Relaxed structures from a DFT study of Cl on O's site in amorphous InGaZnO4 of low density (5.53 g/cm³)

They can include metastable forms and reference structures, such as a clean host or a free molecule. Learned potentials proposed many of the starting structures, and made any amorphous part.

A periodic cell (1 Cl, 24 Ga, 24 In, 95 O and 24 Zn atoms, charge +1), relaxed in r2SCAN:
168
Lattice="13.1425 0 0 0 13.1425 0 0 0 13.1425" pbc="T T T"
O 3.711 0.087 0.126
Zn 5.35 4.443 0.123
Zn 10.002 7.183 0.169
Zn 7.618 2.11 0.275
O 5.382 10.759 0.296
O 11.271 1.036 0.418
O 11.883 7.442 0.362
O 3.554 5.122 0.631
O 11.361 4.223 0.762
Ga 6.622 12.103 0.837
Ga 8.363 9.637 0.959
In 11.797 9.757 1.144
Zn 2.393 3.551 1.237
In 12.843 5.644 1.233
O 6.968 8.381 1.167
O 4.018 7.889 1.272
Ga 2.152 8.417 1.279
O 2.774 10.216 1.276
O 0.996 13.084 1.3
Ga 5.286 9.262 1.449
O 6.156 5.473 1.514
O 8.061 11.29 1.5
Ga 12.355 0.32 1.679
O 9.079 6.227 1.703
O 9.944 8.974 1.661
In 9.52 4.156 1.782
Zn 3.869 0.6 1.988
Ga 4.447 6.186 2.005
O 8.153 2.439 2.117
Ga 7.284 6.78 2.14
O 5.891 0.035 2.217
O 3.751 2.475 2.222
O 0.44 9.333 2.212
O 11.954 11.672 2.169
O 0.974 4.204 2.448
In 1.546 11.385 2.429
O 1.458 6.946 2.53
O 11.902 6.717 2.993
O 12.272 1.541 3.077
O 5.638 9.904 3.146
In 10.014 7.718 3.286
O 3.609 5.135 3.397
Ga 0.139 7.933 3.446
O 3.317 12.476 3.436
In 6.981 1.548 3.49
O 5.368 6.998 3.474
O 10.255 3.97 3.719
O 7.961 7.476 3.744
Ga 3.912 3.333 3.798
Ga 1.633 5.387 3.842
In 5.312 11.778 3.839
In 10.485 1.923 4.124
In 0.249 2.864 4.189
O 11.05 9.472 4.17
In 11.914 11.351 4.305
Zn 6.22 8.555 4.443
O 0.863 11.604 4.352
Zn 11.42 5.358 4.497
O 5.54 2.896 4.597
O 2.307 3.315 4.763
Ga 4.13 6.57 4.833
O 6.188 0.247 4.877
O 0.062 4.83 4.868
O 10.816 13.04 4.862
O 8.607 1.584 5.014
O 2.337 6.465 5.185
O 0.167 8.201 5.237
O 10.312 6.827 5.278
In 2.35 12.773 5.335
Zn 8.372 6.605 5.509
O 4.522 8.262 5.63
O 0.916 1.166 5.841
O 11.703 2.453 5.812
O 5.073 11.082 5.813
O 7.913 11.463 5.947
Zn 9.121 12.877 5.856
O 3.593 1.269 6.029
Zn 6.1 4.2 6.034
In 11.409 8.546 5.989
Ga 5.403 1.387 6.079
O 4.919 5.599 6.208
O 7.299 8.108 6.221
O 7.946 4.88 6.318
Ga 2.229 2.439 6.409
Zn 8.533 2.936 6.354
Zn 1.442 7.448 6.521
In 12.114 0.451 6.642
O 12.261 11.373 6.577
In 3.719 9.848 6.745
Zn 8.058 9.749 6.897
Ga 6.376 11.822 6.897
O 6.567 2.551 7.105
O 2.635 11.72 7.107
In 5.709 7.221 7.251
O 9.903 9.425 7.28
Zn 0.813 10.852 7.396
Zn 11.684 3.388 7.476
O 1.85 9.168 7.455
O 5.626 0.199 7.588
O 10.131 13.036 7.598
O 9.624 3.248 7.934
O 2.203 3.317 7.938
O 11.918 8.044 7.946
Zn 10.805 11.188 8.007
O 4.609 8.592 8.315
O 6.844 10.631 8.254
In 8.255 5.009 8.439
O 1.456 6.76 8.431
O 12.141 1.502 8.535
O 12.473 4.7 8.535
Ga 10.198 8.143 8.649
Ga 6.327 1.474 8.717
Zn 1.293 4.838 8.74
O 6.618 6.255 8.831
O 9.86 6.3 8.796
In 9.879 1.444 9.042
O 0.672 11.988 9.004
Ga 0.025 7.662 9.172
In 2.708 8.526 9.422
O 7.847 0.959 9.522
In 2.679 12.246 9.491
O 5.075 2.557 9.595
Zn 3.09 2.728 9.582
Ga 11.309 5.449 9.722
In 5.617 9.911 9.687
O 11.34 10.596 9.721
O 3.622 10.424 9.753
Ga 0.089 1.113 9.977
O 9.278 8.888 10.001
O 2.018 1.099 10.089
O 7.705 4.01 10.238
O 0.778 8.962 10.264
Zn 5.481 6.731 10.385
O 2.245 4.324 10.482
O 12.176 6.873 10.495
Cl 5.144 12.761 10.466
O 3.632 7.212 10.66
Ga 5.969 3.651 10.757
In 0.061 10.963 10.752
O 10.483 4.352 10.89
O 6.392 8.442 10.896
O 10.041 1.383 11.096
O 12.818 2.646 11.057
Zn 8.3 0.119 11.223
Ga 8.129 8.094 11.217
Ga 10.2 10.199 11.165
O 5.26 5.155 11.444
O 12.848 13.045 11.379
Ga 8.812 4.713 11.55
O 2.056 11.655 11.626
O 9.524 11.84 11.625
Ga 1.069 3.597 11.723
O 8.705 6.498 11.933
Zn 13.009 7.919 11.996
Zn 10.982 13.005 12.041
In 2.699 6.081 12.069
O 11.886 10.036 12.236
In 11.087 2.822 12.333
Zn 5.134 0.985 12.397
O 9.032 9.177 12.429
In 1.668 0.422 12.489
O 5.919 2.745 12.454
O 0.842 5.149 12.669
O 7.058 0.322 12.759
O 1.946 2.445 12.849
O 1.627 7.803 12.802
O 8.871 3.526 12.949
Zn 3.528 11.212 12.861

A periodic cell (1 Cl, 24 Ga, 24 In, 95 O and 24 Zn atoms, charge +1), relaxed in HSE06:
168
Lattice="13.1425 0 0 0 13.1425 0 0 0 13.1425" pbc="T T T"
O 3.692 0.096 0.137
Zn 5.371 4.465 0.103
Zn 10.021 7.144 0.206
Zn 7.605 2.12 0.284
O 11.9 7.394 0.335
O 5.396 10.763 0.329
O 11.285 1.059 0.394
O 3.57 5.129 0.613
O 11.338 4.219 0.767
Ga 6.638 12.105 0.868
Ga 8.365 9.64 0.968
In 11.75 9.834 1.128
Zn 2.395 3.576 1.24
In 12.817 5.631 1.212
O 6.986 8.379 1.186
O 4.066 7.874 1.263
Ga 2.204 8.368 1.269
O 2.772 10.165 1.311
O 0.916 13.015 1.301
O 6.177 5.468 1.51
Ga 5.312 9.256 1.465
O 8.066 11.283 1.532
O 9.953 8.937 1.627
Ga 12.296 0.323 1.701
O 9.077 6.209 1.734
In 9.504 4.147 1.789
Zn 3.892 0.598 2.001
Ga 4.474 6.174 1.997
O 8.121 2.454 2.126
O 5.895 0.033 2.238
O 3.715 2.468 2.24
Ga 7.289 6.779 2.162
O 0.346 9.4 2.209
O 11.767 11.717 2.161
O 0.969 4.264 2.434
In 1.533 11.346 2.407
O 1.488 7.035 2.545
O 11.908 6.746 2.982
O 12.259 1.582 3.071
O 5.64 9.911 3.152
In 10.018 7.741 3.295
O 3.609 5.139 3.381
Ga 0.126 7.981 3.421
O 3.318 12.439 3.406
In 6.981 1.552 3.505
O 5.396 6.975 3.469
O 10.252 3.967 3.71
Ga 3.902 3.337 3.8
Ga 1.622 5.416 3.829
O 7.978 7.487 3.751
In 5.309 11.769 3.868
In 10.493 1.944 4.15
In 0.247 2.882 4.193
O 10.991 9.493 4.213
O 0.768 11.696 4.249
In 11.855 11.364 4.281
Zn 6.223 8.557 4.445
Zn 11.416 5.37 4.467
O 5.53 2.893 4.588
O 2.299 3.321 4.76
O 0.057 4.839 4.844
Ga 4.133 6.55 4.814
O 6.189 0.245 4.873
O 10.818 13.065 4.867
O 8.61 1.603 5.01
O 2.34 6.464 5.17
O 0.161 8.227 5.219
In 2.284 12.809 5.228
O 10.316 6.833 5.27
Zn 8.376 6.611 5.515
O 4.518 8.236 5.599
O 0.903 1.196 5.809
O 11.705 2.459 5.822
O 5.183 10.998 5.816
Zn 9.127 12.904 5.862
O 3.581 1.255 5.99
Zn 6.09 4.193 6.037
In 11.412 8.53 5.991
O 7.952 11.474 5.992
Ga 5.386 1.36 6.075
O 4.919 5.601 6.198
O 7.291 8.105 6.235
O 7.939 4.88 6.334
Ga 2.236 2.43 6.397
Zn 8.516 2.938 6.371
Zn 1.436 7.44 6.511
In 12.117 0.46 6.632
In 3.706 9.825 6.648
O 12.284 11.413 6.58
O 2.604 11.604 6.816
Zn 8.075 9.743 6.906
Ga 6.406 11.803 6.925
O 6.544 2.533 7.09
In 5.689 7.227 7.237
O 9.919 9.406 7.292
Zn 0.86 10.846 7.357
Zn 11.668 3.367 7.503
O 1.879 9.129 7.479
O 5.63 0.182 7.582
O 10.144 13.058 7.602
O 9.613 3.233 7.949
O 2.208 3.285 7.937
O 11.935 8.044 7.945
Zn 10.821 11.192 7.985
O 4.61 8.637 8.27
O 6.893 10.646 8.302
In 8.252 5.029 8.442
O 1.45 6.73 8.412
O 12.17 1.477 8.538
O 12.47 4.674 8.554
Ga 6.319 1.469 8.702
Zn 1.298 4.818 8.735
Ga 10.226 8.135 8.66
O 6.592 6.239 8.793
O 9.867 6.295 8.793
In 9.87 1.433 9.041
O 0.834 11.866 9.024
Ga 0.051 7.651 9.162
In 2.723 8.545 9.412
O 7.835 0.973 9.522
O 5.087 2.563 9.588
Zn 3.095 2.716 9.584
Ga 11.316 5.446 9.726
In 5.637 9.879 9.662
O 11.339 10.626 9.715
In 2.708 12.216 9.753
O 3.669 10.396 9.884
Ga 0.094 1.162 10.006
O 9.33 8.862 10.03
O 2.014 1.098 10.147
O 7.71 4.053 10.244
O 0.79 8.941 10.274
Zn 5.481 6.719 10.366
O 2.242 4.299 10.495
O 12.195 6.864 10.475
Cl 5.14 12.797 10.465
O 3.616 7.175 10.604
In 0.041 10.938 10.733
Ga 5.982 3.646 10.751
O 10.486 4.38 10.918
O 6.416 8.416 10.86
O 10.04 1.409 11.081
O 12.805 2.667 11.076
Zn 8.289 0.127 11.223
Ga 8.146 8.11 11.239
Ga 10.191 10.224 11.157
O 12.859 13.034 11.34
O 5.265 5.146 11.427
Ga 8.816 4.734 11.564
O 9.536 11.872 11.594
Ga 1.068 3.595 11.741
O 2.024 11.643 11.735
In 2.712 6.067 12.044
O 8.717 6.517 11.96
Zn 13.038 7.876 11.996
Zn 10.995 13.032 12.015
O 11.864 10.06 12.233
In 11.07 2.836 12.335
Zn 5.133 0.984 12.416
O 5.92 2.746 12.446
O 8.98 9.261 12.415
In 1.624 0.422 12.549
O 0.859 5.15 12.675
O 7.052 0.317 12.776
O 1.666 7.783 12.793
O 1.888 2.434 12.893
Zn 3.54 11.206 12.927
O 8.86 3.539 12.954

A periodic cell (1 Cl, 24 Ga, 24 In, 95 O and 24 Zn atoms, charge -1), relaxed in r2SCAN:
168
Lattice="13.1425 0 0 0 13.1425 0 0 0 13.1425" pbc="T T T"
O 3.755 0.044 0.052
O 12.182 7.518 0.223
O 11.224 1.176 0.348
Zn 5.494 4.394 0.321
Zn 10.35 6.992 0.283
Zn 7.925 2.049 0.393
O 11.492 4.435 0.646
O 5.536 10.855 0.572
O 3.676 5.082 0.728
Ga 2.469 8.344 0.928
Ga 8.503 9.701 1
In 11.852 9.789 0.984
O 2.645 10.175 1.045
Ga 6.808 12.113 1.079
O 0.886 13.008 1.137
In 13.095 5.733 1.229
O 4.278 7.888 1.195
O 7.14 8.392 1.21
Zn 2.436 3.523 1.264
O 10.058 8.796 1.481
Ga 5.48 9.281 1.523
Ga 12.264 0.303 1.565
O 6.237 5.521 1.71
In 9.782 4.131 1.812
O 9.285 6.186 1.817
O 8.23 11.277 1.774
Zn 3.914 0.485 1.944
O 11.586 11.742 1.941
Ga 4.492 6.214 2.141
Ga 7.519 6.766 2.063
O 1.492 7.241 2.062
O 5.914 0.06 2.325
O 8.465 2.239 2.317
O 3.741 2.367 2.252
In 1.481 11.334 2.284
O 1.003 4.26 2.434
O 0.127 9.616 2.48
O 12.076 1.504 2.987
O 12.065 6.741 3.027
In 10.104 7.76 3.321
O 5.715 9.88 3.267
O 3.283 12.329 3.335
Ga 0.363 7.97 3.382
O 3.665 5.064 3.453
In 6.926 1.52 3.557
O 10.411 3.922 3.739
O 5.076 7.187 3.672
Ga 3.948 3.271 3.802
O 7.972 7.442 3.751
In 10.196 1.801 3.957
Ga 1.591 4.98 4.044
In 11.707 11.351 4.038
O 0.543 12.039 3.988
In 5.218 11.679 4.051
In 13.066 2.654 4.342
O 10.675 9.571 4.277
Zn 6.322 8.486 4.447
Zn 11.456 5.415 4.538
O 5.55 2.879 4.636
O 2.296 3.303 4.748
O 2.022 6.582 4.755
O 10.554 12.966 4.755
O 6.091 0.187 4.949
Ga 3.874 6.601 4.92
O 13.116 4.59 5.009
O 8.441 1.562 5.115
O 0.184 8.424 5.144
In 2.129 12.84 5.077
O 10.303 6.856 5.287
Zn 8.315 6.624 5.557
O 0.778 1.25 5.803
O 11.413 2.289 5.788
Zn 8.924 12.786 5.842
O 3.503 1.201 5.922
In 11.43 8.684 5.985
O 4.952 10.915 6.021
O 7.737 11.355 6.019
Ga 5.315 1.337 6.13
O 3.73 8.103 6.125
Zn 5.964 4.288 6.159
O 7.864 4.878 6.311
O 4.682 5.614 6.266
O 6.976 8.034 6.261
Ga 2.185 2.397 6.391
Zn 8.432 2.945 6.397
Zn 1.549 7.612 6.382
O 12.017 11.335 6.456
In 11.877 0.353 6.593
O 2.204 11.582 6.622
Zn 7.918 9.615 6.957
In 3.389 9.955 7.1
Ga 6.252 11.695 7.08
O 6.382 2.579 7.154
Zn 11.58 3.297 7.423
O 9.771 9.342 7.355
Zn 0.529 10.96 7.403
In 5.256 7.309 7.454
O 9.937 13.011 7.592
O 5.568 0.172 7.663
O 1.391 9.244 7.707
O 2.265 3.263 7.917
O 11.968 8.075 7.877
O 9.521 3.275 7.962
Zn 10.593 11.166 7.968
O 1.482 6.646 8.08
O 12.474 4.558 8.431
In 8.24 5.063 8.448
O 6.897 10.578 8.426
O 12.019 1.465 8.472
Zn 1.306 4.843 8.595
Ga 6.261 1.49 8.745
O 6.434 6.098 8.67
Ga 10.333 8.134 8.694
O 4.432 8.932 8.658
O 9.899 6.299 8.781
Ga 0.396 7.928 8.851
O 0.56 12.296 8.919
In 9.84 1.446 9.062
In 2.718 12.284 9.369
O 7.807 1.159 9.572
Zn 3.116 2.676 9.585
Ga 11.457 5.498 9.601
O 11.387 10.598 9.586
Ga 0.099 1.004 9.829
O 5.099 2.499 9.8
In 5.783 9.92 9.995
O 2.015 1.134 10.15
O 12.539 6.852 10.178
O 9.638 8.718 10.239
O 3.728 6.84 10.315
O 7.728 4.224 10.375
O 2.294 4.256 10.434
Zn 5.638 6.578 10.395
O 0.855 9.033 10.355
In 2.917 8.703 10.473
O 6.67 8.178 10.737
In 0.051 11.052 10.668
Cl 5.649 12.567 10.676
O 12.857 2.661 10.937
Ga 6.075 3.58 10.922
O 10.606 4.559 10.933
O 9.993 1.601 11.102
Ga 10.227 10.338 11.087
Zn 8.125 0.108 11.184
O 9.57 12.045 11.207
O 12.811 13.102 11.348
Ga 8.323 8.134 11.397
O 4.291 9.886 11.382
O 2.039 11.655 11.461
Ga 8.941 4.815 11.634
O 5.283 5.077 11.604
Ga 1.089 3.574 11.673
Zn 0.165 7.55 11.79
Zn 10.938 0.022 11.938
In 3.021 5.752 11.912
In 11.211 2.932 12.244
O 8.871 6.571 12.202
O 11.792 10.333 12.179
O 8.785 9.649 12.342
In 1.693 0.415 12.385
O 2.091 7.736 12.377
Zn 5.315 0.917 12.542
O 6.096 2.708 12.627
O 0.988 5.191 12.587
Zn 3.692 11.155 12.715
O 1.914 2.454 12.88
O 7.258 0.319 12.978
O 8.934 3.629 13.065

A periodic cell (1 Cl, 24 Ga, 24 In, 95 O and 24 Zn atoms, charge -1), relaxed in HSE06:
168
Lattice="13.1425 0 0 0 13.1425 0 0 0 13.1425" pbc="T T T"
O 3.756 0.046 0.052
O 12.177 7.497 0.222
O 11.241 1.193 0.348
Zn 5.503 4.417 0.299
Zn 10.341 7.011 0.284
Zn 7.919 2.046 0.399
O 11.501 4.415 0.645
O 5.532 10.85 0.586
O 3.688 5.096 0.713
Ga 2.456 8.348 0.946
Ga 8.485 9.699 0.991
In 11.808 9.846 0.998
O 2.639 10.177 1.071
Ga 6.793 12.116 1.091
O 0.865 12.997 1.133
In 13.097 5.734 1.202
O 4.262 7.898 1.224
O 7.128 8.399 1.227
Zn 2.442 3.529 1.251
O 10.049 8.816 1.492
Ga 5.468 9.286 1.545
Ga 12.257 0.32 1.578
O 6.241 5.532 1.702
In 9.788 4.141 1.792
O 9.278 6.189 1.808
O 8.22 11.273 1.758
Zn 3.918 0.485 1.947
O 11.556 11.769 1.963
Ga 4.501 6.214 2.142
Ga 7.519 6.77 2.063
O 1.47 7.256 2.076
O 5.91 0.063 2.336
O 8.451 2.222 2.327
O 3.732 2.366 2.25
In 1.469 11.34 2.281
O 1.022 4.301 2.404
O 0.108 9.634 2.443
O 12.068 1.521 3.001
O 12.028 6.755 3.001
In 10.093 7.779 3.318
Ga 0.309 7.993 3.344
O 5.707 9.898 3.281
O 3.273 12.334 3.344
O 3.686 5.059 3.441
In 6.925 1.507 3.565
O 10.376 3.918 3.719
O 5.086 7.18 3.676
O 7.98 7.444 3.744
Ga 3.953 3.271 3.789
In 10.184 1.81 3.955
Ga 1.595 4.974 4.029
O 0.525 12.057 3.964
In 11.693 11.376 4.055
In 5.185 11.677 4.077
O 10.714 9.57 4.283
In 13.051 2.638 4.375
Zn 6.321 8.487 4.445
Zn 11.449 5.409 4.487
O 5.548 2.865 4.625
O 2.303 3.298 4.735
O 2.056 6.532 4.796
O 10.544 12.983 4.758
O 6.088 0.178 4.945
Ga 3.892 6.594 4.928
O 13.107 4.579 4.961
O 8.44 1.573 5.115
O 0.173 8.379 5.119
In 2.106 12.843 5.065
O 10.301 6.855 5.267
Zn 8.316 6.624 5.553
O 0.786 1.259 5.8
O 11.409 2.295 5.799
O 3.503 1.185 5.921
Zn 8.92 12.804 5.857
In 11.435 8.633 5.971
O 4.956 10.912 6.038
Ga 5.314 1.317 6.132
Zn 5.974 4.272 6.147
O 3.759 8.106 6.123
O 7.745 11.368 6.055
O 7.872 4.88 6.333
O 4.724 5.623 6.265
O 6.995 8.044 6.259
Ga 2.203 2.397 6.375
Zn 8.433 2.947 6.411
Zn 1.56 7.602 6.374
O 12.032 11.39 6.461
O 2.191 11.504 6.512
In 11.854 0.371 6.605
Zn 7.934 9.625 6.971
O 6.378 2.565 7.147
In 3.392 9.947 7.112
Ga 6.25 11.685 7.096
O 9.791 9.337 7.343
In 5.285 7.319 7.436
Zn 0.55 10.966 7.394
Zn 11.568 3.285 7.467
O 9.939 13.022 7.609
O 5.587 0.17 7.665
O 1.39 9.23 7.691
O 2.28 3.256 7.902
O 11.972 8.088 7.871
O 9.515 3.264 7.981
Zn 10.62 11.161 7.959
O 1.472 6.64 8.082
O 12.474 4.561 8.448
O 6.884 10.566 8.44
O 12.026 1.455 8.479
In 8.246 5.078 8.457
Zn 1.314 4.834 8.589
Ga 6.274 1.486 8.743
O 6.458 6.131 8.671
Ga 10.342 8.139 8.692
O 4.435 8.9 8.654
O 9.905 6.304 8.781
Ga 0.403 7.933 8.84
O 0.575 12.28 8.927
In 9.833 1.441 9.078
In 2.729 12.232 9.4
O 7.81 1.145 9.582
Zn 3.12 2.662 9.577
Ga 11.465 5.513 9.611
O 11.387 10.612 9.599
Ga 0.115 0.986 9.828
O 5.119 2.493 9.797
In 5.761 9.894 9.983
O 2.024 1.115 10.149
O 12.523 6.886 10.173
O 9.617 8.742 10.213
O 0.866 9.044 10.343
O 2.311 4.245 10.436
O 7.74 4.231 10.371
Zn 5.631 6.583 10.391
O 3.718 6.853 10.36
In 2.91 8.702 10.507
In 0.048 11.058 10.67
Cl 5.671 12.547 10.676
O 6.66 8.189 10.76
O 12.88 2.649 10.942
Ga 6.089 3.577 10.918
O 10.621 4.571 10.945
O 10.031 1.625 11.092
Ga 10.23 10.34 11.089
Zn 8.07 0.028 11.171
O 9.567 12.041 11.236
O 12.806 13.094 11.341
Ga 8.325 8.135 11.379
O 4.278 9.905 11.367
O 2.015 11.653 11.49
Ga 8.954 4.81 11.635
O 5.294 5.071 11.585
Ga 1.117 3.55 11.668
Zn 0.135 7.615 11.784
Zn 10.931 0.046 11.935
In 3.003 5.754 11.921
In 11.242 2.937 12.235
O 8.884 6.575 12.176
O 11.797 10.304 12.18
O 8.805 9.625 12.345
In 1.687 0.405 12.39
O 2.069 7.746 12.396
Zn 5.314 0.921 12.534
O 6.099 2.713 12.62
O 1.01 5.158 12.592
Zn 3.688 11.154 12.73
O 1.924 2.43 12.878
O 7.243 0.312 12.983
O 8.923 3.639 13.072

A periodic cell (24 Ga, 24 In, 96 O and 24 Zn atoms), relaxed in r2SCAN:
168
Lattice="13.1425 0 0 0 13.1425 0 0 0 13.1425" pbc="T T T"
O 3.679 0.098 0.068
Zn 5.398 4.373 0.122
O 11.266 1.129 0.333
Zn 7.575 2.112 0.286
Zn 10.129 7.071 0.326
O 11.999 7.492 0.359
O 5.38 10.769 0.355
O 3.588 5.08 0.603
O 11.325 4.353 0.753
Ga 6.615 12.109 0.902
Ga 2.35 8.296 1.046
Ga 8.406 9.675 1.011
In 11.769 9.818 1.046
O 4.181 7.851 1.155
O 7.045 8.377 1.202
O 2.648 10.119 1.19
Zn 2.36 3.61 1.302
O 0.852 13.031 1.264
In 12.874 5.68 1.355
O 6.217 5.448 1.478
Ga 5.386 9.248 1.465
O 9.976 8.88 1.603
O 8.018 11.286 1.637
Ga 12.229 0.332 1.653
In 9.51 4.138 1.824
O 9.102 6.208 1.83
Zn 3.914 0.594 1.911
Ga 4.506 6.15 1.954
O 11.556 11.779 2.035
O 8.184 2.375 2.129
Ga 7.295 6.781 2.214
O 5.881 0.05 2.267
O 3.608 2.429 2.275
O 1.435 7.2 2.261
In 1.512 11.356 2.357
O 0.954 4.299 2.544
O 0.074 9.654 2.534
O 12.169 1.609 3.014
O 11.967 6.765 3.082
O 5.591 9.895 3.171
O 3.313 12.411 3.312
O 3.627 5.154 3.359
O 5.428 6.999 3.415
In 10.034 7.779 3.361
Ga 0.232 8.02 3.417
In 6.939 1.568 3.533
O 10.287 3.97 3.741
Ga 3.948 3.346 3.784
O 7.973 7.531 3.801
In 5.302 11.78 3.888
In 10.395 1.899 4.105
Ga 1.628 5.178 4.088
In 11.818 11.328 4.103
O 0.649 11.986 4.112
In 0.117 2.791 4.3
O 10.761 9.575 4.338
O 5.607 3.007 4.447
Zn 6.243 8.586 4.477
Zn 11.405 5.384 4.558
Ga 4.126 6.558 4.741
O 2.337 3.453 4.803
O 10.797 13.013 4.848
O 6.12 0.265 4.942
O 8.561 1.552 5.017
O 0.004 4.74 5.027
O 2.281 6.593 5.027
In 2.256 12.928 5.086
O 0.193 8.321 5.224
O 10.328 6.86 5.334
Zn 8.371 6.642 5.566
O 4.486 8.217 5.578
O 0.904 1.308 5.777
O 11.601 2.378 5.822
O 5.258 10.925 5.812
Zn 9.115 12.861 5.83
O 3.597 1.344 5.925
Zn 6.058 4.227 6.02
In 11.438 8.612 6.025
O 7.935 11.446 5.955
Ga 5.402 1.371 6.223
O 4.854 5.622 6.167
O 7.943 4.9 6.308
O 7.246 8.126 6.274
Ga 2.261 2.496 6.421
Zn 8.383 2.876 6.399
Zn 1.444 7.488 6.512
O 2.545 11.57 6.529
In 12.077 0.404 6.614
In 3.674 9.845 6.563
O 12.311 11.398 6.634
Zn 8.078 9.743 6.909
Ga 6.418 11.799 6.932
O 6.492 2.611 7.018
In 5.59 7.269 7.26
O 9.903 9.421 7.353
Zn 0.912 10.899 7.376
Zn 11.592 3.271 7.519
O 1.922 9.156 7.549
O 5.528 0.107 7.642
O 10.067 13.036 7.605
O 9.534 3.189 7.957
O 2.171 3.282 7.992
O 11.954 8.041 7.957
Zn 10.804 11.196 7.993
O 1.414 6.681 8.302
O 4.654 8.863 8.265
In 8.232 5 8.416
O 7.012 10.745 8.366
O 12.174 1.455 8.502
O 12.413 4.609 8.51
Zn 1.224 4.821 8.692
O 6.558 6.217 8.735
Ga 10.249 8.122 8.676
O 9.848 6.294 8.801
In 9.675 1.376 9.045
Ga 0.134 7.697 9.137
O 1.187 11.81 9.06
Ga 5.888 0.965 9.226
In 2.826 8.743 9.535
O 5.014 2.614 9.559
O 7.645 0.914 9.652
Zn 3.06 2.758 9.665
Ga 11.313 5.434 9.688
In 5.774 9.938 9.733
O 11.431 10.678 9.685
Ga 0.082 1.278 9.998
In 2.954 12.335 9.967
O 9.478 8.836 10.125
O 0.857 8.975 10.238
O 1.978 1.209 10.273
O 7.677 4.158 10.294
Zn 5.585 6.705 10.348
O 12.299 6.797 10.424
O 3.709 7.111 10.354
O 3.896 10.426 10.393
O 4.847 13.14 10.428
O 2.192 4.357 10.524
Ga 5.961 3.646 10.72
In 0.136 10.979 10.716
O 6.523 8.369 10.842
O 10.453 4.455 10.937
O 12.748 2.795 11.033
O 9.972 1.478 11.066
Ga 10.266 10.296 11.142
Zn 8.267 0.128 11.3
Ga 8.241 8.166 11.336
O 12.855 13.108 11.273
O 5.184 5.142 11.44
O 9.576 11.95 11.478
Ga 8.795 4.808 11.612
Ga 0.976 3.711 11.79
O 1.972 11.683 11.79
In 2.937 5.964 11.881
Zn 11.022 13.089 11.945
Zn 0.104 7.352 12.024
O 8.778 6.578 12.094
Zn 5.109 0.861 12.168
O 11.86 10.291 12.225
In 11.026 2.905 12.326
O 5.911 2.697 12.397
O 8.93 9.475 12.413
In 1.592 0.504 12.546
O 1.925 7.76 12.514
O 0.801 5.314 12.671
O 6.994 0.289 12.781
Zn 3.547 11.149 12.829
O 1.738 2.54 12.971
O 8.823 3.572 12.98
